Relaxed structures from a DFT study of these cases:
- a Ga dangling bond (backed by three N) with added F near the interface of SiO2 on the polar faces of Al0.25Ga0.75N
- a Ga dangling bond (backed by three N) near the interface of SiO2 on the polar faces of Al0.25Ga0.75N

They can include metastable forms and reference structures, such as a clean host or a free molecule. Learned potentials proposed many of the starting structures, and made any amorphous part.

A periodic cell (Al20FGa59H6N75O73Si33, charge -1), relaxed in HSE06:
267
Lattice="11.4786 0 0 -0.4415 11.4701 0 0.8757 -0.6175 24.9292" pbc="T T T"
N 2.289 8.837 0.432
N 8.489 7.174 0.479
N 4.61 11.059 0.566
N 9.392 4.153 0.674
N 6.234 4.885 0.731
N 3.282 5.716 0.703
N 0.154 6.441 0.7
N 5.416 7.926 0.668
N 1.857 0.408 0.85
N 1.022 3.392 0.841
N 10.753 9.557 0.826
N 7.776 10.317 0.825
N 10.36 1.14 0.911
N 7.212 1.903 0.851
N 4.122 2.705 0.933
Ga 8.019 5.403 1.248
Ga 10.287 7.71 1.23
Ga 4.085 9.294 1.204
Ga 6.782 0.083 1.333
Ga 3.725 0.856 1.28
Ga 11.141 4.695 1.338
Ga 1.913 7.032 1.266
Ga 7.211 8.507 1.293
Al 1.045 10.061 1.283
Ga 8.995 2.39 1.403
Ga 2.774 3.975 1.42
Al 5.009 6.163 1.358
Al 9.486 10.854 1.407
Al 0.578 1.655 1.452
Ga 5.898 3.164 1.497
N 3.69 0.877 3.235
N 8.02 5.442 3.228
N 4.99 6.197 3.245
N 1.962 7.017 3.246
N 10.265 7.719 3.201
N 7.151 8.475 3.225
N 4.096 9.223 3.184
N 1.099 9.982 3.193
N 6.758 0.082 3.266
N 0.608 1.65 3.309
N 8.951 2.4 3.34
N 2.787 4.003 3.347
N 11.151 4.692 3.278
N 9.455 10.797 3.268
N 5.895 3.196 3.402
Al 5.409 7.97 3.835
Ga 1.933 0.333 3.865
Ga 10.306 1.122 3.913
Ga 4.102 2.658 3.934
Ga 1.014 3.44 3.938
Ga 9.372 4.203 3.922
Al 6.304 4.966 3.914
Al 3.249 5.75 3.902
Ga 0.154 6.483 3.871
Ga 8.499 7.217 3.881
Al 2.388 8.762 3.887
Ga 10.775 9.501 3.851
Ga 7.664 10.275 3.874
Ga 4.536 11.039 3.869
Ga 7.187 1.851 3.974
N 5.395 7.946 5.705
N 1.889 0.35 5.81
N 10.299 1.125 5.844
N 6.312 4.947 5.808
N 3.207 5.753 5.802
N 0.178 6.45 5.84
N 8.524 7.221 5.826
N 2.414 8.743 5.81
N 10.78 9.504 5.797
N 7.694 10.312 5.783
N 4.479 11.096 5.772
N 7.16 1.805 5.904
N 4.081 2.676 5.872
N 0.974 3.451 5.866
N 9.421 4.203 5.864
Ga 3.652 0.869 6.445
Ga 0.581 1.634 6.45
Ga 8.942 2.382 6.448
Ga 2.756 3.971 6.449
Al 11.16 4.697 6.441
Al 1.922 6.994 6.416
Ga 10.289 7.736 6.44
Ga 1.061 10.024 6.436
Ga 9.43 10.785 6.407
Al 6.714 0.009 6.493
Ga 5.878 3.164 6.484
Ga 8.06 5.454 6.51
Ga 4.994 6.232 6.478
Ga 7.172 8.497 6.466
Al 4.2 9.286 6.467
F 5.821 9.823 7.145
N 11.159 4.664 8.326
N 1.895 6.95 8.325
N 6.742 0.202 8.444
N 3.637 0.892 8.419
N 0.61 1.586 8.395
N 8.956 2.397 8.369
N 5.834 3.245 8.443
N 2.786 3.923 8.389
N 10.255 7.752 8.388
N 4.051 9.203 8.448
N 1.011 10.089 8.413
N 9.391 10.776 8.353
N 8.016 5.429 8.465
N 5.033 6.246 8.487
N 7.162 8.423 8.5
Ga 10.27 1.102 8.948
Al 4.094 2.68 8.933
Ga 0.095 6.455 8.925
Ga 2.305 8.744 8.942
Al 1.914 0.372 8.986
Ga 7.188 1.95 9.045
Ga 1.008 3.393 9.016
Ga 9.396 4.163 9.009
Ga 3.254 5.691 9.027
Ga 10.706 9.531 9.016
Ga 7.607 10.282 8.985
Ga 4.534 11.034 9.019
Al 6.294 4.961 9.129
Ga 8.504 7.214 9.119
Al 5.395 8.012 9.147
N 4.061 2.714 10.784
N 1.931 0.382 10.942
N 10.267 1.121 10.858
N 9.412 4.108 10.926
N 0.123 6.481 10.85
N 2.289 8.689 10.902
N 7.647 10.295 10.91
N 7.238 1.935 10.996
N 0.97 3.312 10.964
N 3.176 5.726 11.024
N 10.739 9.57 11.018
N 4.495 11.021 11.017
N 6.291 4.936 11.101
N 8.518 7.225 11.066
N 5.317 8.077 11.148
Al 1.835 6.944 11.197
Ga 3.738 0.967 11.398
Ga 1.061 10.051 11.409
Ga 6.756 0.127 11.51
Al 0.513 1.549 11.518
Al 9 2.377 11.55
Ga 11.173 4.672 11.507
Ga 9.378 10.839 11.502
Ga 5.8 3.088 11.596
Ga 2.723 3.887 11.647
Ga 8.14 5.399 11.677
Ga 10.303 7.733 11.728
Ga 7.194 8.54 11.669
Al 3.914 9.328 11.685
Ga 4.954 6.226 11.797
O 11.723 0.974 13.144
O 5.137 2.06 13.069
O 9.326 2.156 13.24
H 2.771 3.765 13.173
O 11.38 5.145 13.245
H 10.58 7.875 13.236
O 2.876 9.649 13.179
O 6.926 -0.089 13.28
O 8.697 5.238 13.394
O 7.552 8.921 13.435
O 4.981 6.082 13.632
O 9.094 11.059 13.68
Si 10.312 1.095 13.924
Si 7.521 10.415 14.008
Si 10.091 5.231 14.19
Si 5.262 2.282 14.671
O 3.304 7.664 14.837
Si 3.102 9.25 14.754
O 6.416 3.435 14.855
Si 4.189 6.326 15.009
O 4.478 9.995 15.078
O 3.78 2.671 15.197
O 10.211 4.007 15.237
O 10.106 6.548 15.175
O 3.058 5.18 15.252
O 10.654 1.454 15.462
O 5.684 1.015 15.569
O 7.019 10.505 15.553
O 1.204 3.203 15.692
Si 2.735 3.712 15.841
O 1.909 9.577 15.817
Si 5.482 10.932 15.904
Si 11.113 2.934 15.999
O 7.805 5.56 15.96
Si 7.181 4.046 16.142
Si 8.991 6.657 16.318
O 5.133 6.49 16.359
O 8.673 8.25 16.565
O 10.934 9.674 16.677
O 8.21 2.975 16.778
Si 0.997 9.413 17.156
O 6.021 4.217 17.265
O 3.008 3.781 17.412
Si 9.494 9.389 17.39
O 5.083 10.628 17.429
O 10.696 3.027 17.575
Si 5.658 5.726 17.716
O 8.607 10.719 17.702
O 9.531 6.175 17.768
O 1.102 7.958 17.918
Si 9.154 2.945 18.104
O 1.469 10.556 18.227
O 6.981 6.261 18.541
Si 3.167 4.618 18.759
O 4.436 5.629 18.758
O 8.982 1.577 18.923
Si 8.499 5.765 18.948
O 9.918 8.907 18.881
Si 5.46 -0.418 18.978
Si 8.527 0.042 19.04
O 1.873 5.564 18.961
O 4.531 0.907 19.143
O 8.673 4.155 19.086
O 6.963 0.003 19.326
Si 1.425 7.085 19.271
Si 1.731 -0.36 19.749
O 3.413 3.447 19.83
O 4.512 9.744 19.815
O 2.131 1.192 19.949
O 2.653 7.837 19.998
Si 3.61 1.869 20.087
Si 10.019 9.833 20.213
O 11.244 10.87 20.184
O 8.97 6.491 20.304
O 11.634 6.884 20.282
O 8.727 10.774 20.331
Si 3.315 9.121 20.72
O 2.2 10.287 20.792
Si 10.249 7.119 21.075
O 10.132 8.71 21.345
O 4.344 1.903 21.517
O 5.777 -0.254 22.101
O 3.651 8.662 22.244
Si 5.242 1.16 22.607
O 10.132 6.459 22.579
O 6.162 8.628 23.141
O 5.357 4.196 23.221
O 1.566 7.307 23.233
O 11.483 4.276 23.283
O 2.761 4.708 23.324
O 6.438 1.942 23.371
O 10.205 1.924 23.358
O 8.782 4.102 23.368
O 7.411 6.256 23.384
O 1.541 0.872 23.48
O 4.687 6.608 23.526
O 8.746 8.328 23.546
Si 2.699 8.38 23.549
Ga 6.017 10.361 23.525
O 8.201 -0.573 23.554
O 2.004 9.863 23.649
O 10.333 10.355 23.621
O 4.116 0.655 23.735
Ga 7.021 3.72 23.723
Ga 1.198 5.568 23.681
Si 8.965 6.744 23.674
Si 10.208 3.463 23.79
Si 4.207 5.079 23.836
Si 6.158 7.231 23.826
Ga 11.275 0.599 23.87
Si 2.704 -0.06 24.026
Si 8.863 9.852 23.992
H 1.923 2.757 24.747
H 11.585 9.029 24.736
H 8.05 1.262 24.757
H 5.097 2.144 24.852

A periodic cell (Al20FGa59H6N75O73Si33, charge -1), relaxed in HSE06:
267
Lattice="11.4786 0 0 -0.4415 11.4701 0 0.8757 -0.6175 24.9292" pbc="T T T"
N 2.28 8.837 0.419
N 8.516 7.164 0.462
N 4.625 11.069 0.564
N 9.413 4.158 0.687
N 3.305 5.725 0.728
N 0.169 6.443 0.711
N 5.431 7.94 0.662
N 7.232 1.93 0.843
N 6.243 4.905 0.751
N 10.753 9.565 0.845
N 7.79 10.331 0.823
N 1.884 0.41 0.868
N 10.375 1.133 0.933
N 1.044 3.393 0.864
N 4.139 2.698 0.957
Ga 10.3 7.711 1.238
Ga 4.08 9.299 1.19
Ga 6.799 0.107 1.326
Ga 3.752 0.848 1.317
Ga 11.161 4.698 1.35
Ga 8.036 5.408 1.256
Ga 1.927 7.035 1.276
Ga 7.241 8.504 1.275
Al 1.05 10.063 1.291
Ga 9.015 2.395 1.413
Ga 2.798 3.98 1.44
Al 5.03 6.198 1.393
Al 9.482 10.854 1.443
Al 0.596 1.652 1.468
Ga 5.913 3.18 1.509
N 4.011 9.217 3.125
N 6.787 0.164 3.246
N 8.045 5.426 3.244
N 10.3 7.709 3.215
N 7.247 8.42 3.172
N 1.079 9.987 3.205
N 3.713 0.872 3.284
N 0.626 1.645 3.329
N 11.174 4.687 3.293
N 5.016 6.244 3.291
N 1.966 6.999 3.26
N 9.448 10.797 3.31
N 8.987 2.41 3.352
N 5.904 3.225 3.417
N 2.812 4.007 3.369
Ga 1.949 0.327 3.881
Ga 10.322 1.117 3.931
Ga 1.036 3.437 3.948
Ga 9.398 4.204 3.93
Al 6.318 4.993 3.93
Al 3.278 5.761 3.919
Ga 0.175 6.473 3.881
Ga 8.535 7.203 3.874
Al 5.446 8.057 3.895
Al 2.367 8.755 3.86
Ga 10.771 9.499 3.865
Ga 7.643 10.268 3.905
Ga 4.57 11.025 3.903
Ga 7.212 1.891 3.956
Ga 4.123 2.66 3.954
F 5.835 9.667 4.589
N 1.92 0.341 5.831
N 6.327 4.936 5.83
N 3.218 5.731 5.825
N 8.523 7.231 5.842
N 2.408 8.728 5.803
N 10.784 9.503 5.816
N 10.319 1.112 5.869
N 7.19 1.826 5.9
N 4.101 2.654 5.898
N 0.987 3.438 5.882
N 9.44 4.205 5.88
N 0.186 6.444 5.859
N 5.384 7.887 5.891
N 7.687 10.315 5.921
N 4.531 11.061 5.946
Al 1.932 6.974 6.419
Ga 10.296 7.736 6.449
Al 4.158 9.238 6.445
Ga 1.066 10.021 6.439
Al 6.758 0.069 6.473
Ga 3.671 0.857 6.503
Ga 0.604 1.621 6.465
Ga 8.974 2.386 6.452
Ga 5.895 3.161 6.488
Ga 2.767 3.952 6.459
Al 11.179 4.69 6.453
Ga 8.073 5.454 6.513
Ga 4.997 6.172 6.549
Ga 7.16 8.489 6.494
Ga 9.452 10.778 6.463
N 11.178 4.655 8.341
N 1.93 6.948 8.333
N 6.759 0.096 8.383
N 0.638 1.572 8.415
N 8.972 2.375 8.377
N 2.801 3.907 8.403
N 10.271 7.757 8.403
N 4.176 9.217 8.375
N 1.064 10.079 8.415
N 9.448 10.761 8.406
N 3.652 0.887 8.47
N 5.86 3.209 8.453
N 8.029 5.429 8.475
N 5.053 6.205 8.546
N 7.135 8.465 8.475
Ga 0.113 6.452 8.927
Ga 2.383 8.75 8.904
Al 1.934 0.356 9.028
Ga 10.303 1.097 8.97
Ga 7.204 1.893 9.019
Al 4.111 2.673 8.951
Ga 1.026 3.379 9.034
Ga 9.409 4.154 9.014
Ga 3.268 5.665 9.047
Ga 7.656 10.268 8.986
Ga 4.558 11.028 8.999
Ga 8.509 7.225 9.102
Al 5.421 7.986 9.142
Ga 10.775 9.52 9.06
Al 6.32 4.928 9.153
N 4.082 2.714 10.796
N 2.351 8.676 10.847
N 10.293 1.11 10.877
N 9.43 4.094 10.932
N 0.147 6.475 10.854
N 7.685 10.281 10.913
N 1.961 0.365 10.982
N 7.254 1.9 10.97
N 0.987 3.296 10.984
N 3.193 5.708 11.038
N 8.531 7.228 11.048
N 4.524 11.006 11.005
N 6.316 4.914 11.117
N 5.34 8.065 11.146
N 10.814 9.561 11.065
Al 1.867 6.941 11.161
Ga 3.768 0.963 11.406
Ga 6.784 0.102 11.511
Al 0.537 1.53 11.549
Al 9.016 2.358 11.549
Ga 11.194 4.663 11.514
Ga 1.156 10.027 11.526
Ga 9.424 10.82 11.508
Ga 5.825 3.066 11.594
Ga 2.739 3.876 11.665
Ga 8.161 5.395 11.669
Ga 10.325 7.723 11.729
Ga 7.214 8.532 11.676
Al 3.939 9.317 11.651
Ga 4.972 6.206 11.799
O 5.141 2.035 13.062
O 2.727 9.686 13.113
O 11.713 0.949 13.169
O 9.314 2.134 13.243
H 2.781 3.753 13.189
H 10.549 7.839 13.246
O 6.932 -0.09 13.282
O 11.394 5.143 13.251
O 8.711 5.258 13.386
O 7.539 8.911 13.445
O 4.983 6.069 13.634
O 9.083 11.043 13.733
Si 10.298 1.08 13.945
Si 7.506 10.403 14.027
Si 10.101 5.241 14.188
Si 5.253 2.299 14.661
O 3.311 7.71 14.732
Si 3.029 9.285 14.699
O 6.411 3.449 14.819
Si 4.166 6.355 14.988
O 4.386 10.094 14.952
O 3.772 2.716 15.171
O 10.198 4.011 15.229
O 3.021 5.225 15.247
O 10.114 6.553 15.177
O 10.645 1.463 15.477
O 5.671 1.044 15.579
O 6.938 10.471 15.553
O 1.19 3.221 15.69
Si 2.72 3.745 15.827
O 1.876 9.57 15.801
O 7.783 5.591 15.924
Si 5.406 10.942 15.867
Si 11.1 2.947 16.003
Si 7.161 4.078 16.109
Si 8.976 6.671 16.299
O 5.086 6.541 16.352
O 8.657 8.265 16.533
O 10.921 9.674 16.652
O 8.185 3.011 16.757
O 5.984 4.255 17.212
Si 0.974 9.412 17.152
O 3.002 3.797 17.396
Si 9.479 9.401 17.36
O 4.949 10.596 17.37
O 10.668 3.046 17.575
O 8.608 10.743 17.647
Si 5.624 5.754 17.695
O 9.499 6.186 17.752
O 1.087 7.957 17.903
Si 9.119 2.966 18.089
O 1.445 10.558 18.218
O 6.951 6.281 18.515
O 4.415 5.636 18.748
Si 3.149 4.62 18.753
Si 5.402 -0.435 18.923
O 8.925 1.591 18.89
Si 8.466 5.783 18.932
O 9.891 8.922 18.853
Si 8.494 0.048 18.982
O 1.849 5.56 18.953
O 4.505 0.907 19.113
O 8.634 4.171 19.073
O 6.922 -0.034 19.209
Si 1.403 7.083 19.261
Si 1.702 -0.361 19.745
O 3.394 3.442 19.815
O 4.472 9.747 19.797
O 2.119 1.184 19.956
O 2.635 7.826 19.987
Si 3.6 1.864 20.079
Si 9.98 9.849 20.188
O 11.207 10.886 20.161
O 8.937 6.511 20.284
O 11.603 6.898 20.256
O 8.682 10.785 20.281
Si 3.286 9.114 20.714
O 2.156 10.266 20.784
Si 10.22 7.133 21.055
O 10.092 8.726 21.319
O 4.356 1.901 21.496
O 5.786 -0.247 22.098
O 3.633 8.658 22.234
O 10.121 6.462 22.55
Si 5.252 1.169 22.603
O 6.163 8.634 23.133
O 5.36 4.196 23.239
O 1.547 7.318 23.228
O 11.486 4.292 23.287
O 10.226 1.929 23.375
O 6.448 1.952 23.365
O 8.791 4.101 23.386
O 2.771 4.718 23.352
O 7.418 6.261 23.378
O 8.217 -0.572 23.544
O 1.555 0.888 23.515
O 4.697 6.613 23.532
Si 2.685 8.387 23.549
Ga 6.031 10.369 23.524
O 8.759 8.33 23.554
O 10.348 10.359 23.607
O 4.126 0.676 23.733
Ga 7.027 3.73 23.74
Ga 1.205 5.578 23.692
Si 8.975 6.742 23.667
O 2.013 9.88 23.651
Si 10.222 3.469 23.803
Si 6.168 7.239 23.827
Ga 11.288 0.597 23.89
Si 4.221 5.088 23.859
Si 2.724 -0.047 24.043
Si 8.88 9.858 23.992
H 8.075 1.305 24.749
H 1.947 2.754 24.77
H 11.571 9.046 24.755
H 5.105 2.121 24.874

A periodic cell (Al20Ga59H6N75O73Si33), relaxed in r2SCAN:
266
Lattice="11.4786 0 0 -0.4415 11.4701 0 0.8757 -0.6175 24.9292" pbc="T T T"
N 8.526 7.166 0.506
N 2.34 8.832 0.46
N 4.662 11.063 0.591
N 9.446 4.152 0.689
N 3.332 5.713 0.733
N 0.199 6.443 0.715
N 5.453 7.933 0.7
N 6.276 4.89 0.753
N 1.925 0.419 0.87
N 10.418 1.128 0.93
N 7.268 1.903 0.869
N 4.174 2.691 0.95
N 1.075 3.393 0.852
N 10.794 9.56 0.852
N 7.826 10.33 0.861
Ga 10.333 7.709 1.24
Ga 4.133 9.302 1.228
Ga 3.787 0.846 1.318
Ga 11.196 4.697 1.347
Ga 8.07 5.396 1.26
Ga 1.96 7.031 1.278
Ga 7.257 8.516 1.315
Al 1.095 10.067 1.28
Ga 6.83 0.086 1.355
Ga 9.059 2.388 1.408
Ga 2.828 3.969 1.433
Al 5.059 6.172 1.385
Al 9.531 10.854 1.446
Al 0.637 1.655 1.46
Ga 5.95 3.166 1.5
N 8.088 5.449 3.247
N 10.329 7.725 3.22
N 4.158 9.232 3.232
N 1.155 9.988 3.202
N 6.824 0.093 3.308
N 3.777 0.858 3.293
N 0.679 1.649 3.325
N 11.224 4.694 3.292
N 5.057 6.223 3.287
N 2.024 7.02 3.265
N 7.211 8.487 3.266
N 9.502 10.799 3.318
N 9.029 2.408 3.353
N 5.959 3.207 3.413
N 2.858 4 3.366
Ga 1.999 0.331 3.882
Ga 10.38 1.128 3.937
Ga 9.448 4.213 3.931
Al 6.373 4.978 3.919
Al 3.311 5.753 3.913
Ga 0.219 6.486 3.883
Ga 8.572 7.223 3.893
Al 5.476 7.994 3.873
Al 2.435 8.768 3.89
Ga 10.84 9.505 3.871
Ga 7.717 10.28 3.913
Ga 4.625 11.025 3.927
Ga 7.264 1.879 3.967
Ga 4.172 2.658 3.95
Ga 1.083 3.439 3.955
N 1.996 0.345 5.829
N 6.391 4.977 5.813
N 3.288 5.766 5.816
N 8.596 7.249 5.846
N 5.476 8.035 5.789
N 2.469 8.751 5.821
N 10.845 9.519 5.821
N 10.384 1.122 5.872
N 7.255 1.848 5.902
N 4.172 2.659 5.891
N 1.054 3.452 5.887
N 9.509 4.224 5.879
N 0.255 6.459 5.86
N 7.691 10.32 5.87
N 4.66 11.015 5.899
Al 1.992 7 6.436
Al 6.835 0.097 6.476
Ga 3.753 0.851 6.481
Ga 0.682 1.63 6.485
Ga 9.045 2.408 6.457
Ga 5.959 3.192 6.485
Ga 2.838 3.97 6.464
Al 11.25 4.709 6.468
Ga 8.144 5.469 6.517
Ga 5.072 6.244 6.488
Ga 10.376 7.749 6.469
Ga 7.254 8.515 6.476
Al 4.202 9.262 6.466
Ga 1.124 10.04 6.477
Ga 9.501 10.788 6.452
N 2.008 6.993 8.344
N 6.843 0.121 8.373
N 3.731 0.899 8.436
N 0.724 1.586 8.429
N 9.047 2.4 8.377
N 5.931 3.231 8.439
N 2.872 3.938 8.4
N 11.26 4.689 8.356
N 10.366 7.778 8.416
N 7.236 8.49 8.434
N 4.255 9.237 8.401
N 1.148 10.104 8.447
N 9.519 10.778 8.388
N 8.105 5.451 8.472
N 5.131 6.235 8.474
Al 4.178 2.69 8.939
Ga 10.381 1.119 8.972
Ga 7.28 1.924 9.021
Ga 9.492 4.178 9.026
Ga 3.338 5.705 9.042
Ga 0.209 6.481 8.977
Ga 2.444 8.778 8.978
Ga 7.738 10.291 8.992
Ga 4.639 11.084 8.994
Al 2.024 0.378 9.095
Ga 1.097 3.4 9.058
Al 6.388 4.95 9.128
Ga 8.607 7.245 9.097
Al 5.543 7.979 9.079
Ga 10.859 9.547 9.096
N 4.146 2.735 10.769
N 10.361 1.142 10.873
N 9.508 4.117 10.937
N 0.263 6.521 10.905
N 7.773 10.303 10.916
N 2.053 0.407 11.039
N 7.317 1.933 10.974
N 1.052 3.321 11.008
N 3.28 5.744 11.021
N 8.636 7.244 11.035
N 5.514 8.024 11.043
N 2.487 8.737 10.97
N 4.624 11.053 10.993
N 6.38 4.929 11.092
N 10.905 9.589 11.079
Al 1.979 6.993 11.287
Al 4.208 9.29 11.335
Ga 6.886 0.133 11.521
Ga 3.86 1.016 11.548
Ga 11.27 4.696 11.541
Ga 9.519 10.846 11.501
Al 0.602 1.545 11.601
Al 9.082 2.384 11.566
Ga 5.871 3.083 11.573
Ga 2.818 3.904 11.648
Ga 8.225 5.416 11.645
Ga 7.341 8.54 11.67
Ga 5.05 6.204 11.795
Ga 10.416 7.761 11.76
Ga 1.212 10.09 11.756
O 5.039 1.951 13.016
O 11.677 0.899 13.184
H 2.876 3.825 13.166
O 6.948 -0.054 13.288
O 9.307 2.1 13.256
O 11.397 5.153 13.287
H 10.554 7.872 13.278
O 8.693 5.259 13.372
O 7.505 8.906 13.449
O 1.893 9.845 13.437
O 4.981 6.1 13.622
O 9.042 11.017 13.872
Si 10.272 1.043 13.995
Si 7.453 10.39 14.071
Si 10.076 5.248 14.194
O 3.196 7.762 14.457
Si 5.148 2.283 14.628
O 6.328 3.427 14.711
Si 2.746 9.314 14.69
O 4.136 10.172 14.723
Si 4.066 6.446 14.909
O 3.685 2.768 15.124
O 10.109 4.005 15.217
O 2.943 5.29 15.195
O 10.074 6.56 15.178
O 5.543 1.024 15.545
O 10.623 1.468 15.514
O 6.714 10.378 15.531
O 1.107 3.285 15.676
Si 2.641 3.81 15.795
O 7.69 5.638 15.838
Si 5.175 10.891 15.755
Si 11.027 2.972 16.017
Si 7.047 4.128 16.002
O 1.963 9.421 16.088
O 4.932 6.686 16.307
Si 8.899 6.688 16.264
O 8.603 8.287 16.495
O 8.05 3.065 16.691
O 10.915 9.629 16.656
O 5.822 4.347 17.047
O 4.653 10.523 17.241
Si 0.912 9.34 17.297
Si 9.448 9.408 17.325
O 2.91 3.853 17.365
O 8.589 10.77 17.541
O 10.538 3.078 17.575
Si 5.493 5.83 17.612
O 9.386 6.188 17.729
Si 8.967 2.99 18.036
O 0.961 7.874 18.017
O 6.835 6.316 18.442
O 1.319 10.494 18.379
O 4.317 5.67 18.703
O 8.729 1.599 18.802
Si 3.083 4.614 18.756
O 9.831 8.959 18.843
Si 4.807 10.969 18.792
Si 8.376 0.033 18.856
Si 8.333 5.795 18.898
O 6.801 -0.162 18.978
O 8.467 4.179 19.037
O 4.409 0.868 19.056
O 1.768 5.5 19.079
Si 1.311 7.025 19.364
O 4.345 9.72 19.741
O 3.381 3.404 19.772
Si 1.605 -0.384 19.888
O 2.066 1.16 20.054
Si 3.561 1.829 20.067
O 2.534 7.791 20.089
Si 9.853 9.869 20.195
O 8.555 10.816 20.192
O 8.81 6.494 20.272
O 11.493 6.877 20.335
O 11.106 10.88 20.327
Si 3.221 9.1 20.74
O 2.093 10.25 20.913
Si 10.08 7.127 21.058
O 9.884 8.719 21.314
O 4.384 1.873 21.457
O 5.834 -0.269 22.066
O 3.674 8.663 22.247
Si 5.286 1.149 22.564
O 10.058 6.449 22.556
O 5.377 4.176 23.243
O 6.17 8.633 23.167
O 6.48 1.929 23.347
O 11.501 4.296 23.28
O 1.591 7.311 23.257
O 10.249 1.911 23.384
O 8.81 4.089 23.394
O 2.784 4.688 23.359
O 7.407 6.239 23.419
O 1.589 0.867 23.495
Ga 6.054 10.375 23.52
O 8.243 -0.568 23.574
O 4.699 6.605 23.552
O 8.738 8.318 23.621
Si 2.743 8.372 23.563
O 10.375 10.332 23.621
O 4.171 0.647 23.713
Ga 7.048 3.706 23.727
Ga 1.226 5.571 23.687
Si 8.96 6.731 23.705
O 2.043 9.852 23.707
Si 10.246 3.457 23.799
Ga 11.323 0.578 23.876
Si 4.234 5.068 23.861
Si 6.168 7.236 23.852
Si 2.763 -0.059 24.035
Si 8.901 9.852 24.016
H 8.109 1.254 24.772
H 1.983 2.768 24.756
H 11.615 9.035 24.76
H 5.136 2.11 24.864
